Relaxed crystal structures

Ni2O3 (R-3c), relaxed in r2SCAN+U:
{"group": "R-3c", "cell": {"a": 5, "c": 13.331}, "sites": [["Ni", "12c", 0, 0, 0.3533], ["O", "18e", 0.3074, 0, 0.25]]}

Ni3Ti2O8 (C2/m), relaxed in r2SCAN+U:
{"group": "C2/m", "cell": {"a": 10.029, "b": 5.901, "c": 5.775, "beta": 123.22}, "sites": [["Ni", "2a", 0, 0, 0], ["Ni", "2b", 0, 0.5, 0], ["Ni", "2d", 0, 0.5, 0.5], ["Ti", "4e", 0.25, 0.25, 0], ["O", "4i", 0.2455, 0, 0.2153], ["O", "4i", 0.7267, 0, 0.2029], ["O", "8j", 0.9843, 0.2738, 0.2127]]}
